Relaxed structures from a DFT study of interstitial Ar at the intrinsic stacking fault on (111) in Ge (Fd-3m)

They can include metastable forms, forms that only their symmetry keeps from distorting, and reference structures, such as a clean host or a free molecule. Many lattices were held, and may come from another functional. Learned potentials proposed many of the starting structures, and made any amorphous part.

A periodic cell with the fault and a point defect at one site (1 Ar and 192 Ge atoms), relaxed in r2SCAN:
193
Lattice="12.0491 -6.9566 0 0 13.9131 0 0 0 26.2725" pbc="T T T"
Ge 10.033 -3.474 2.423
Ge 4.015 -0.029 2.396
Ge 8.033 -0.002 2.432
Ge 12.04 0.003 2.423
Ge 1.982 3.492 2.396
Ge 6.048 3.492 2.396
Ge 10.046 3.483 2.423
Ge 4.015 6.958 2.432
Ge 8.039 6.959 2.423
Ge 12.046 6.955 2.432
Ge 2.007 10.426 2.423
Ge 6.023 10.425 2.423
Ge 4.015 2.318 3.097
Ge 12.037 -4.634 3.238
Ge 6.026 -1.172 3.238
Ge 8.043 2.322 3.238
Ge 1.998 5.805 3.238
Ge 6.032 5.805 3.238
Ge 2.005 12.742 3.238
Ge 8.032 -4.638 3.251
Ge 10.04 -1.16 3.255
Ge 10.04 5.797 3.255
Ge -0.001 9.275 3.251
Ge 4.015 9.275 3.255
Ge 4.016 2.319 5.512
Ge 8.032 -4.638 5.714
Ge 12.015 -4.641 5.694
Ge 6.043 -1.188 5.695
Ge 10.051 -1.166 5.717
Ge 8.067 2.316 5.694
Ge 1.993 5.827 5.694
Ge 6.039 5.828 5.694
Ge 10.03 5.79 5.717
Ge 0 9.275 5.714
Ge 4.016 9.288 5.717
Ge 1.988 12.725 5.694
Ge 4.016 -2.309 6.54
Ge 8.048 -2.329 6.535
Ge 1.946 1.123 6.48
Ge 6.089 1.123 6.481
Ge 10.057 1.151 6.535
Ge 0.008 4.632 6.54
Ge 8.024 4.633 6.539
Ge 12.034 4.628 6.535
Ge 4.017 4.711 6.481
Ge 2.008 8.134 6.535
Ge 6.025 8.134 6.535
Ge 10.025 8.108 6.535
Ar 4.018 2.318 8.172
Ge 8.052 -2.348 8.996
Ge 12.023 -2.305 9.006
Ge 10.075 1.157 8.996
Ge 12.029 4.609 8.996
Ge 8.058 4.652 9.005
Ge 1.993 8.147 8.997
Ge 6.039 8.146 8.996
Ge 10.006 8.113 8.996
Ge 4.016 11.564 9.006
Ge 1.844 1.064 9.058
Ge 6.19 1.063 9.059
Ge 4.016 4.827 9.059
Ge 6.04 -3.468 9.829
Ge 10.043 -3.496 9.829
Ge 10.04 3.461 9.829
Ge 0.017 6.964 9.829
Ge 8.017 6.964 9.828
Ge 1.994 10.445 9.829
Ge 4.017 -0.067 9.871
Ge 8.157 -0.072 9.874
Ge 1.951 3.511 9.871
Ge 6.083 3.511 9.871
Ge 11.926 6.886 9.873
Ge 4.016 7.099 9.874
Ge 6.027 -3.475 12.308
Ge 10.043 -3.481 12.308
Ge 4.017 -0.021 12.332
Ge 8.057 -0.014 12.337
Ge 1.99 3.489 12.332
Ge 6.043 3.489 12.332
Ge 10.04 3.475 12.308
Ge 12.026 6.943 12.336
Ge 0.004 6.957 12.308
Ge 4.017 6.984 12.337
Ge 8.03 6.958 12.308
Ge 2.007 10.438 12.308
Ge 8.035 -2.331 13.146
Ge 2.001 1.155 13.125
Ge 6.031 1.155 13.125
Ge 10.052 1.162 13.146
Ge 4.016 4.645 13.125
Ge 12.045 4.626 13.146
Ge 1.999 8.124 13.146
Ge 6.032 8.124 13.146
Ge 10.029 8.119 13.146
Ge 12.037 -2.313 13.152
Ge 8.044 4.644 13.151
Ge 4.016 11.581 13.153
Ge 10.037 -5.795 15.617
Ge 8.033 -2.323 15.617
Ge 12.042 -2.314 15.622
Ge 2.005 1.157 15.6
Ge 6.029 1.158 15.6
Ge 10.046 1.162 15.617
Ge 4.017 4.642 15.601
Ge 8.041 4.643 15.621
Ge 2.004 8.118 15.618
Ge 6.029 8.119 15.617
Ge 0.001 11.59 15.617
Ge 4.017 11.585 15.622
Ge 6.028 -3.479 16.441
Ge 10.04 -3.478 16.44
Ge 0 0 16.426
Ge 4.018 0 16.421
Ge 8.035 0 16.426
Ge 2.009 3.479 16.421
Ge 6.026 3.479 16.421
Ge 10.044 3.478 16.44
Ge 0.001 6.959 16.441
Ge 4.018 6.958 16.426
Ge 8.034 6.96 16.44
Ge 2.008 10.434 16.44
Ge 6.024 -3.479 18.892
Ge 10.039 -3.479 18.891
Ge 0.001 0 18.879
Ge 4.015 0.001 18.877
Ge 8.031 0.001 18.879
Ge 2.009 3.477 18.876
Ge 6.023 3.478 18.876
Ge 10.042 3.478 18.891
Ge -0.001 6.957 18.891
Ge 4.016 6.955 18.88
Ge 8.032 6.957 18.891
Ge 2.007 10.434 18.891
Ge 8.032 -4.638 19.707
Ge 2.009 -1.157 19.697
Ge 6.023 -1.157 19.697
Ge 10.037 -1.158 19.698
Ge 0.002 2.319 19.696
Ge 4.016 2.319 19.696
Ge 8.031 2.319 19.696
Ge 2.009 5.795 19.697
Ge 6.024 5.796 19.696
Ge 10.044 5.799 19.698
Ge 0 9.275 19.707
Ge 4.016 9.272 19.698
Ge 8.031 -4.638 22.161
Ge 2.008 -1.159 22.152
Ge 6.022 -1.159 22.152
Ge 10.034 -1.157 22.152
Ge 0 2.319 22.152
Ge 4.015 2.318 22.154
Ge 8.03 2.319 22.152
Ge 12.048 2.318 22.161
Ge 2.007 5.795 22.152
Ge 6.023 5.795 22.152
Ge 10.045 5.8 22.152
Ge 4.015 9.269 22.152
Ge 10.043 -5.795 22.971
Ge 8.029 -2.317 22.971
Ge 12.043 -2.316 22.96
Ge 2.007 1.159 22.97
Ge 6.024 1.159 22.97
Ge 10.037 1.161 22.971
Ge 4.016 4.638 22.97
Ge 8.037 4.641 22.96
Ge 2.007 8.112 22.971
Ge 6.024 8.112 22.971
Ge 0.002 11.596 22.971
Ge 4.015 11.588 22.96
Ge 10.042 -5.795 25.426
Ge 8.027 -2.318 25.426
Ge 12.036 -2.313 25.412
Ge 2.005 1.158 25.425
Ge 6.025 1.158 25.425
Ge 10.036 1.162 25.426
Ge 4.015 4.639 25.425
Ge 8.042 4.644 25.412
Ge 2.006 8.111 25.426
Ge 6.023 8.111 25.426
Ge 0.002 11.595 25.426
Ge 4.015 11.58 25.412
Ge 12.048 -6.957 26.247
Ge 10.035 -3.475 26.239
Ge 4.015 -0.017 26.22
Ge 8.032 -0.001 26.246
Ge 12.043 0.002 26.24
Ge 1.993 3.486 26.22
Ge 6.037 3.486 26.22
Ge 10.044 3.481 26.24
Ge 4.015 6.956 26.246
Ge 8.037 6.958 26.239
Ge 2.007 10.429 26.24
Ge 6.023 10.428 26.24

A periodic cell with the fault and a point defect at one site (1 Ar and 192 Ge atoms), relaxed in r2SCAN:
193
Lattice="12.0491 -6.9566 0 0 13.9131 0 0 0 26.2725" pbc="T T T"
Ge 6.022 -3.477 2.437
Ge 10.041 -3.479 2.437
Ge -0.001 0 2.437
Ge 4.015 0.002 2.442
Ge 8.03 0 2.438
Ge 2.009 3.477 2.442
Ge 6.02 3.477 2.442
Ge 10.037 3.478 2.437
Ge -0.001 6.954 2.437
Ge 4.015 6.955 2.438
Ge 8.03 6.954 2.437
Ge 2.007 10.436 2.437
Ge 8.031 -4.638 3.245
Ge 12.048 2.319 3.245
Ge 2.007 -1.158 3.258
Ge 6.023 -1.158 3.258
Ge 10.039 -1.159 3.253
Ge 0 2.318 3.257
Ge 4.015 2.319 3.266
Ge 8.03 2.319 3.257
Ge 2.007 5.796 3.258
Ge 6.023 5.796 3.258
Ge 10.04 5.797 3.252
Ge 4.015 9.275 3.254
Ge 8.032 -4.638 5.698
Ge 2.007 -1.159 5.716
Ge 6.024 -1.16 5.716
Ge 10.039 -1.159 5.709
Ge 0 2.318 5.716
Ge 4.016 2.319 5.725
Ge 8.031 2.318 5.716
Ge 2.008 5.797 5.716
Ge 6.024 5.796 5.716
Ge 10.041 5.797 5.709
Ge -0.001 9.275 5.698
Ge 4.016 9.274 5.71
Ge 10.035 -5.795 6.521
Ge 8.033 -2.324 6.522
Ge 12.046 -2.317 6.529
Ge 2.006 1.158 6.54
Ge 6.026 1.158 6.54
Ge 10.045 1.161 6.521
Ge 4.016 4.64 6.541
Ge 8.035 4.639 6.53
Ge 12.048 4.632 6.521
Ge 2.003 8.12 6.522
Ge 6.028 8.119 6.522
Ge 4.016 11.591 6.53
Ge 8.036 -2.33 8.974
Ge 12.046 -2.318 8.984
Ge 2.004 1.157 8.998
Ge 6.027 1.157 8.998
Ge 10.052 1.16 8.974
Ge 4.016 4.641 8.999
Ge 8.035 4.639 8.984
Ge 12.044 4.626 8.974
Ge 2 8.125 8.974
Ge 6.031 8.125 8.975
Ge 10.028 8.117 8.974
Ge 4.016 11.59 8.985
Ge 6.027 -3.475 9.811
Ge 10.043 -3.483 9.811
Ge 4.016 -0.01 9.813
Ge 8.053 -0.012 9.777
Ge 2 3.483 9.812
Ge 6.033 3.483 9.813
Ge 10.039 3.474 9.811
Ge 12.028 6.945 9.777
Ge 0.004 6.957 9.811
Ge 4.016 6.98 9.777
Ge 8.028 6.957 9.811
Ge 2.005 10.439 9.811
Ge 8.123 -0.051 12.239
Ge 11.961 6.905 12.239
Ge 4.018 7.06 12.239
Ge 6.036 -3.466 12.29
Ge 10.046 -3.492 12.29
Ge 4.017 -0.022 12.285
Ge 1.989 3.491 12.284
Ge 6.045 3.491 12.285
Ge 10.037 3.465 12.29
Ge 0.016 6.961 12.289
Ge 8.019 6.96 12.29
Ge 1.999 10.446 12.29
Ge 8.05 -2.335 13.119
Ge 12.039 -2.313 13.116
Ge 1.878 1.085 13.078
Ge 6.154 1.084 13.078
Ge 10.064 1.153 13.118
Ge 8.043 4.643 13.116
Ge 12.032 4.621 13.118
Ge 4.016 4.788 13.078
Ge 2.003 8.139 13.119
Ge 6.03 8.139 13.118
Ge 10.018 8.109 13.118
Ge 4.016 11.583 13.117
Ar 4.017 2.319 14.356
Ge 8.05 -2.335 15.598
Ge 12.039 -2.312 15.597
Ge 1.882 1.087 15.64
Ge 6.152 1.087 15.64
Ge 10.063 1.154 15.597
Ge 8.042 4.643 15.597
Ge 12.033 4.622 15.597
Ge 4.016 4.785 15.64
Ge 2.003 8.139 15.598
Ge 6.031 8.138 15.597
Ge 10.019 8.11 15.597
Ge 4.017 11.582 15.597
Ge 6.034 -3.467 16.422
Ge 10.047 -3.49 16.422
Ge 4.018 -0.023 16.428
Ge 1.988 3.491 16.429
Ge 6.045 3.491 16.429
Ge 10.037 3.467 16.422
Ge 0.014 6.96 16.422
Ge 8.021 6.959 16.422
Ge 2.001 10.446 16.422
Ge 8.12 -0.05 16.474
Ge 11.964 6.907 16.474
Ge 4.017 7.057 16.475
Ge 6.026 -3.476 18.881
Ge 10.04 -3.483 18.881
Ge 4.015 -0.009 18.881
Ge 8.053 -0.013 18.919
Ge 2 3.482 18.882
Ge 6.031 3.482 18.882
Ge 10.039 3.474 18.881
Ge 12.025 6.943 18.918
Ge 0.002 6.958 18.881
Ge 4.015 6.982 18.919
Ge 8.027 6.958 18.881
Ge 2.004 10.437 18.882
Ge 8.032 -4.638 19.702
Ge 12.046 -4.64 19.705
Ge 6.027 -1.161 19.706
Ge 10.058 -1.17 19.72
Ge 4.016 2.319 19.688
Ge 8.035 2.317 19.706
Ge 2.007 5.8 19.706
Ge 6.023 5.8 19.706
Ge 10.022 5.787 19.72
Ge -0.001 9.276 19.702
Ge 4.015 9.296 19.721
Ge 2.005 12.752 19.705
Ge 4.015 2.318 22.148
Ge 8.031 -4.638 22.161
Ge 12.046 -4.64 22.163
Ge 6.025 -1.16 22.163
Ge 10.049 -1.166 22.174
Ge 8.033 2.316 22.163
Ge 12.048 2.318 22.161
Ge 2.008 5.799 22.163
Ge 6.022 5.8 22.164
Ge 10.029 5.791 22.173
Ge 4.014 9.287 22.174
Ge 2.004 12.753 22.163
Ge 4.015 -2.31 22.987
Ge 8.034 -2.319 22.981
Ge 2.009 1.161 22.975
Ge 6.022 1.161 22.976
Ge 10.042 1.157 22.981
Ge 0.006 4.633 22.987
Ge 4.015 4.635 22.976
Ge 8.024 4.633 22.987
Ge 12.045 4.637 22.98
Ge 2.008 8.118 22.981
Ge 6.023 8.119 22.981
Ge 10.037 8.114 22.98
Ge 4.014 -2.314 25.441
Ge 8.032 -2.319 25.438
Ge 2.007 1.16 25.434
Ge 6.021 1.16 25.434
Ge 10.04 1.158 25.438
Ge 0.002 4.635 25.441
Ge 4.014 4.636 25.434
Ge 8.026 4.635 25.441
Ge 12.046 4.637 25.437
Ge 2.007 8.117 25.438
Ge 6.022 8.117 25.438
Ge 10.038 8.115 25.437
Ge 6.022 -3.476 26.254
Ge 10.041 -3.479 26.253
Ge -0.001 0 26.252
Ge 4.014 0.004 26.258
Ge 8.03 0.001 26.253
Ge 2.01 3.476 26.257
Ge 6.02 3.476 26.257
Ge 10.037 3.478 26.253
Ge 0 6.955 26.253
Ge 4.015 6.955 26.253
Ge 8.03 6.955 26.253
Ge 2.007 10.437 26.254

A periodic cell with the fault and a point defect at one site (1 Ar and 192 Ge atoms), relaxed in r2SCAN:
193
Lattice="12.0491 -6.9566 0 0 13.9131 0 0 0 26.2725" pbc="T T T"
Ge 6.027 -3.481 2.434
Ge 10.048 -3.484 2.437
Ge 0.005 -0.002 2.437
Ge 4.014 0 2.426
Ge 8.035 -0.003 2.434
Ge 2.011 3.473 2.437
Ge 6.032 3.476 2.434
Ge 10.046 3.471 2.434
Ge 0.005 6.944 2.427
Ge 4.024 6.953 2.434
Ge 8.045 6.957 2.426
Ge 2.013 10.428 2.434
Ge 8.037 -4.64 3.25
Ge 6.02 -1.157 3.24
Ge 4.023 2.317 3.25
Ge 2.016 5.793 3.25
Ge 6.04 5.799 3.24
Ge 0.005 9.26 3.241
Ge 10.044 -1.163 3.25
Ge 0.006 2.315 3.264
Ge 8.038 2.315 3.253
Ge 10.047 5.791 3.25
Ge 4.022 9.272 3.254
Ge 2.012 12.748 3.25
Ge 8.035 -4.639 5.707
Ge 6.01 -1.153 5.693
Ge 10.042 -1.162 5.708
Ge 0.005 2.315 5.725
Ge 4.024 2.317 5.708
Ge 8.038 2.315 5.713
Ge 2.016 5.795 5.708
Ge 6.048 5.804 5.693
Ge 10.046 5.79 5.708
Ge 0.005 9.25 5.694
Ge 4.021 9.271 5.713
Ge 2.012 12.746 5.708
Ge 8.015 -2.309 6.494
Ge 2.021 1.152 6.531
Ge 6.029 1.16 6.532
Ge 10.043 1.153 6.532
Ge 0.005 4.642 6.531
Ge 4.044 4.647 6.494
Ge 8.042 4.633 6.532
Ge 2.017 8.11 6.532
Ge 6.031 8.117 6.532
Ge 10.039 8.109 6.531
Ge 0.005 11.565 6.495
Ge 4.017 11.589 6.532
Ge 7.949 -2.272 8.939
Ge 4.108 4.685 8.938
Ge 0.003 11.491 8.939
Ge 2.033 1.146 8.984
Ge 10.036 1.144 8.992
Ge 6.022 1.169 8.992
Ge 8.051 4.633 8.992
Ge 0.003 4.658 8.984
Ge 2.021 8.101 8.992
Ge 6.034 8.126 8.992
Ge 10.025 8.102 8.984
Ge 4.005 11.589 8.992
Ge 9.917 -3.407 9.774
Ge 4.03 -0.008 9.817
Ge 8.019 0.013 9.817
Ge 6.052 3.483 9.816
Ge 10.04 3.452 9.817
Ge 2.14 3.551 9.773
Ge 8.028 6.948 9.817
Ge 0.004 6.965 9.817
Ge 4.039 6.97 9.817
Ge 2.017 10.409 9.817
Ge 6.006 10.439 9.817
Ge 0.005 13.764 9.773
Ar 0.003 2.318 11.058
Ge 9.913 -3.404 12.336
Ge 4.031 -0.008 12.298
Ge 8.019 0.015 12.296
Ge 6.052 3.483 12.295
Ge 10.039 3.452 12.296
Ge 2.142 3.553 12.336
Ge 8.028 6.949 12.298
Ge 0.004 6.965 12.298
Ge 4.039 6.971 12.295
Ge 2.018 10.409 12.296
Ge 6.005 10.44 12.296
Ge 0.005 13.761 12.335
Ge 2.032 1.146 13.13
Ge 10.034 1.145 13.126
Ge 6.023 1.171 13.125
Ge 8.051 4.632 13.125
Ge 0.003 4.658 13.131
Ge 2.022 8.101 13.125
Ge 6.033 8.128 13.125
Ge 10.025 8.102 13.131
Ge 4.004 11.588 13.125
Ge 7.945 -2.269 13.177
Ge 4.109 4.687 13.176
Ge 0.003 11.488 13.176
Ge 8.016 -2.31 15.639
Ge 2.021 1.151 15.602
Ge 6.027 1.161 15.604
Ge 10.042 1.153 15.604
Ge 0.004 4.644 15.602
Ge 4.041 4.647 15.639
Ge 8.041 4.634 15.604
Ge 2.015 8.109 15.604
Ge 6.03 8.117 15.604
Ge 10.036 8.108 15.602
Ge 0.004 11.567 15.638
Ge 4.016 11.591 15.604
Ge 10.042 -3.479 16.416
Ge 4.024 -0.004 16.431
Ge 8.033 0.009 16.441
Ge 2.016 3.477 16.416
Ge 6.041 3.474 16.44
Ge 10.038 3.466 16.44
Ge 0.005 6.957 16.431
Ge 4.025 6.965 16.441
Ge 8.035 6.952 16.431
Ge 2.021 10.422 16.44
Ge 6.017 10.43 16.44
Ge 0.005 13.906 16.415
Ge 10.043 -3.481 18.874
Ge 4.023 -0.005 18.885
Ge 8.035 0.002 18.893
Ge 2.014 3.476 18.874
Ge 6.033 3.473 18.893
Ge 10.04 3.471 18.893
Ge 0.004 6.956 18.885
Ge 4.021 6.958 18.893
Ge 8.033 6.951 18.885
Ge 2.016 10.427 18.893
Ge 6.023 10.429 18.893
Ge 0.004 13.907 18.874
Ge 8.037 -4.641 19.698
Ge 2.012 -1.163 19.698
Ge 6.029 -1.163 19.705
Ge 10.045 -1.164 19.698
Ge 0.004 2.315 19.689
Ge 4.02 2.316 19.698
Ge 8.037 2.315 19.716
Ge 2.012 5.793 19.698
Ge 6.028 5.793 19.705
Ge 10.045 5.794 19.698
Ge 0.004 9.273 19.705
Ge 4.02 9.272 19.717
Ge 0.004 2.315 22.147
Ge 8.038 -4.641 22.156
Ge 6.029 -1.164 22.162
Ge 10.045 -1.164 22.156
Ge 4.02 2.315 22.156
Ge 8.037 2.315 22.169
Ge 2.013 5.792 22.157
Ge 6.029 5.793 22.162
Ge 10.046 5.794 22.156
Ge 0.004 9.272 22.162
Ge 4.021 9.271 22.169
Ge 2.012 12.75 22.156
Ge 10.048 -5.799 22.971
Ge 4.02 -2.321 22.978
Ge 8.038 -2.323 22.976
Ge 2.011 1.157 22.97
Ge 6.027 1.156 22.977
Ge 10.046 1.154 22.978
Ge 0.005 4.632 22.971
Ge 4.02 4.634 22.976
Ge 8.039 4.636 22.977
Ge 2.012 8.111 22.978
Ge 6.031 8.112 22.977
Ge 0.005 11.592 22.977
Ge 10.049 -5.799 25.428
Ge 4.02 -2.322 25.434
Ge 8.038 -2.323 25.434
Ge 2.01 1.157 25.428
Ge 6.028 1.156 25.433
Ge 10.046 1.153 25.433
Ge 0.005 4.63 25.428
Ge 4.02 4.633 25.434
Ge 8.039 4.635 25.433
Ge 2.013 8.11 25.434
Ge 6.031 8.112 25.433
Ge 0.005 11.591 25.434
Ge 6.029 -3.481 26.249
Ge 4.017 -0.001 26.245
Ge 8.037 -0.003 26.249
Ge 6.031 3.475 26.249
Ge 10.047 3.473 26.249
Ge 0.005 6.948 26.245
Ge 4.023 6.953 26.249
Ge 8.043 6.955 26.244
Ge 2.013 10.43 26.25
Ge 10.047 -3.483 26.251
Ge 0.005 -0.002 26.251
Ge 2.012 3.474 26.251

A periodic cell with the fault and a point defect at one site (1 Ar and 192 Ge atoms), relaxed in r2SCAN:
193
Lattice="12.0491 -6.9566 0 0 13.9131 0 0 0 26.2725" pbc="T T T"
Ar 2.008 1.157 1.614
Ge 10.016 -3.465 2.448
Ge 8.066 -0.003 2.44
Ge 12.035 0.029 2.44
Ge 6.05 3.493 2.449
Ge 10.021 3.45 2.439
Ge 4.03 6.986 2.44
Ge 8 6.953 2.439
Ge 2.008 10.404 2.448
Ge 6.043 10.407 2.439
Ge 4.178 -0.094 2.509
Ge 2.008 3.663 2.508
Ge 11.888 6.863 2.507
Ge 11.991 -4.605 3.314
Ge 6.146 -1.23 3.316
Ge 10.057 -1.153 3.267
Ge 8.032 2.302 3.267
Ge 12.035 2.328 3.267
Ge 4.076 2.352 3.313
Ge 9.921 5.727 3.316
Ge 6.01 5.805 3.267
Ge 2.009 5.935 3.317
Ge 4.031 9.285 3.267
Ge 8.035 9.258 3.267
Ge 2.008 12.685 3.313
Ge 10.043 -1.158 5.729
Ge 8.032 2.316 5.729
Ge 12.044 2.32 5.729
Ge 6.02 5.799 5.729
Ge 4.018 9.276 5.729
Ge 8.031 9.271 5.729
Ge 12.03 -4.628 5.757
Ge 6.048 -1.173 5.764
Ge 4.033 2.328 5.757
Ge 2.007 5.825 5.765
Ge 10.016 5.783 5.764
Ge 2.008 12.732 5.757
Ge 2.008 1.159 6.536
Ge 10.04 1.159 6.549
Ge 6.024 8.116 6.549
Ge 4.026 -2.325 6.562
Ge 8.051 -2.33 6.569
Ge 6.034 1.154 6.562
Ge 0 4.649 6.562
Ge 4.016 4.649 6.562
Ge 8.014 4.628 6.569
Ge 12.039 4.632 6.561
Ge 2.007 8.138 6.569
Ge 10.03 8.11 6.562
Ge 4.021 -2.322 9.013
Ge 8.042 -2.325 9.019
Ge 2.006 1.159 8.994
Ge 6.028 1.155 9.014
Ge 10.038 1.159 9.005
Ge -0.001 4.645 9.014
Ge 4.013 4.645 9.014
Ge 8.019 4.632 9.019
Ge 12.04 4.635 9.013
Ge 2.006 8.128 9.019
Ge 6.022 8.115 9.005
Ge 10.033 8.111 9.014
Ge 6.029 -3.481 9.831
Ge 10.047 -3.482 9.834
Ge 0 0.001 9.823
Ge 4.014 0 9.823
Ge 8.036 -0.003 9.831
Ge 12.047 0.007 9.831
Ge 2.007 3.477 9.823
Ge 6.015 3.474 9.835
Ge 10.034 3.476 9.831
Ge 4.014 6.963 9.831
Ge 8.026 6.954 9.831
Ge 2.007 10.444 9.834
Ge 6.025 -3.479 12.302
Ge 10.042 -3.478 12.304
Ge 0 0.001 12.297
Ge 4.015 0.002 12.297
Ge 8.034 0.001 12.302
Ge 12.047 0.003 12.302
Ge 2.007 3.479 12.297
Ge 6.021 3.479 12.305
Ge 10.038 3.478 12.302
Ge 4.016 6.96 12.302
Ge 8.03 6.958 12.302
Ge 2.007 10.438 12.305
Ge 4.016 -2.317 13.122
Ge 8.031 -2.318 13.122
Ge 2.006 1.16 13.123
Ge 6.022 1.158 13.123
Ge 10.038 1.16 13.128
Ge 0 4.639 13.123
Ge 4.012 4.639 13.123
Ge 8.031 4.639 13.122
Ge 12.045 4.639 13.122
Ge 2.006 8.116 13.122
Ge 6.023 8.116 13.128
Ge 10.039 8.115 13.122
Ge 10.04 -5.796 15.594
Ge 4.015 -2.317 15.594
Ge 8.028 -2.315 15.592
Ge 2.007 1.161 15.597
Ge 6.023 1.161 15.594
Ge 10.04 1.161 15.599
Ge -0.001 4.638 15.594
Ge 4.015 4.639 15.594
Ge 8.036 4.641 15.592
Ge 2.007 8.112 15.592
Ge 6.024 8.117 15.599
Ge -0.001 11.596 15.594
Ge 6.022 -3.475 16.414
Ge 10.035 -3.474 16.405
Ge -0.001 0.001 16.414
Ge 4.017 0.001 16.415
Ge 8.031 0.003 16.415
Ge 2.008 3.481 16.415
Ge 6.03 3.483 16.405
Ge 10.043 3.481 16.415
Ge 0 6.956 16.415
Ge 4.016 6.956 16.415
Ge 8.034 6.959 16.415
Ge 2.008 10.431 16.405
Ge 6.02 -3.476 18.868
Ge 10.029 -3.472 18.855
Ge 4.017 0 18.868
Ge 8.03 0.003 18.868
Ge 12.047 -0.003 18.868
Ge 2.008 3.481 18.869
Ge 6.035 3.486 18.855
Ge 10.044 3.48 18.868
Ge 4.016 6.954 18.868
Ge 8.034 6.96 18.868
Ge 12.047 6.956 18.868
Ge 2.007 10.423 18.855
Ge 8.027 -4.634 19.681
Ge 12.035 -4.629 19.662
Ge 6.025 -1.159 19.688
Ge 10.036 -1.157 19.681
Ge 4.031 2.328 19.662
Ge 8.037 2.323 19.682
Ge 2.008 5.799 19.688
Ge 6.029 5.801 19.681
Ge 10.04 5.798 19.687
Ge 0 9.271 19.681
Ge 4.015 9.271 19.682
Ge 2.008 12.739 19.662
Ge 8.026 -4.634 22.137
Ge 12.025 -4.624 22.111
Ge 6.027 -1.161 22.146
Ge 10.034 -1.156 22.138
Ge 4.041 2.333 22.111
Ge 8.039 2.323 22.138
Ge 2.007 5.8 22.146
Ge 6.031 5.801 22.138
Ge 10.038 5.796 22.145
Ge -0.001 9.268 22.137
Ge 4.015 9.268 22.138
Ge 2.008 12.726 22.111
Ge 2.009 1.159 22.813
Ge 8.034 -2.319 22.969
Ge 12.041 -2.311 22.952
Ge 6.036 1.163 22.953
Ge 10.041 1.159 22.966
Ge 4.024 4.646 22.952
Ge 8.032 4.638 22.969
Ge 12.046 4.627 22.952
Ge 2.008 8.117 22.969
Ge 6.024 8.117 22.966
Ge 10.03 8.119 22.952
Ge 4.02 11.584 22.953
Ge 2.009 1.159 25.227
Ge 8.044 -2.326 25.43
Ge 12.036 -2.29 25.409
Ge 6.057 1.155 25.41
Ge 10.04 1.159 25.429
Ge 8.02 4.63 25.431
Ge 12.029 4.61 25.408
Ge 4.028 4.667 25.409
Ge 2.007 8.128 25.431
Ge 6.024 8.115 25.429
Ge 10.008 8.111 25.409
Ge 4.036 11.567 25.409
Ge 6.041 -3.488 26.249
Ge 4.079 -0.037 26.198
Ge 8.049 -0.01 26.249
Ge 2.008 3.549 26.198
Ge 10.025 3.469 26.248
Ge 8.017 6.947 26.248
Ge 11.987 6.919 26.197
Ge -0.001 6.973 26.249
Ge 4.016 6.974 26.249
Ge 10.051 -3.485 26.253
Ge 6.014 3.473 26.253
Ge 2.008 10.446 26.252
